Ag2Al6AsP3Te4 (Fmm2)

This crystal was derived from AgAl3As2Te2 (P-4m2; itself a constructed crystal) by replacing 75% of the As by P in an ordered pattern.

Method
The geometry is from HSE06 (our DFT code, 420 eV cutoff) under symmetry constraints. Values from r2SCAN (our DFT code) and the machine-learned potential PET-OMat-S follow a separate relaxation.

Computing times, on virtual CPUs of a shared AMD EPYC server
Method | k-points | One run
HSE06 (our DFT code) | 4×4×4 | 1.8 min on 6 CPUs
r2SCAN (our DFT code) | 4×4×4 | 2.4 min on 1 CPU
TPSS (VASP) | 4×4×4 | not given
MGGAC (VASP) | 4×4×4 | not given
HISS (our DFT code) | 3×3×3 | 2.2 min on 2 CPUs
PET-OMat-S | n/a | under 1 s on 1 CPU
One run is the wall time to compute the 16-atom cell from scratch, at fixed geometry with those k-points, plus any analysis of its bands, orbitals and charges, which differs between methods. Semilocal runs correct the energies, forces and stresses of HISS (our DFT code) for a coarse k-mesh, and a single run's time leaves them out.

Spin-orbit coupling is left out of the properties listed below, though the crystal holds Te. The formation energy's elemental references include orthorhombic P.

Structure
data_Ag2Al6AsP3Te4
_symmetry_space_group_name_H-M 'Fmm2'
_symmetry_Int_Tables_number 42
_cell_length_a 8.14
_cell_length_b 8.143
_cell_length_c 24.672
_cell_angle_alpha 90
_cell_angle_beta 90
_cell_angle_gamma 90
loop_
_atom_site_label
_atom_site_fract_x
_atom_site_fract_y
_atom_site_fract_z
Al1 0.2452 0 0.0015
Al2 0 0.2525 0.107
Al3 0 0.2558 0.392
P1 0.25 0.25 0.0542
P2 0 0 0.9469
As1 0 0 0.4466
Ag1 0.246 0 0.2495
Te1 0.25 0.25 0.3264
Te2 0 0 0.1716
Te3 0 0 0.6736

Stability
At 0 K, PET-OMat-S finds no imaginary vibration in a supercell of 64 atoms.

Properties
Band gap (eV): HSE06 gives 1.30, r2SCAN gives 0.92
Formation energy (eV/atom): HSE06 gives −0.550, r2SCAN gives −0.526, PET-OMat-S gives −0.430
Volume per atom (Å³): HSE06 gives 25.55, r2SCAN gives 25.54, PET-OMat-S gives 26.05
Bulk modulus (GPa): PET-OMat-S gives 56

In HSE06 the gap is indirect. PBEsol in our DFT code disagrees on the band gap, giving 0.53 eV. Local-orbital LDA in the program CP2K disagrees on the band gap, giving 0.57 eV.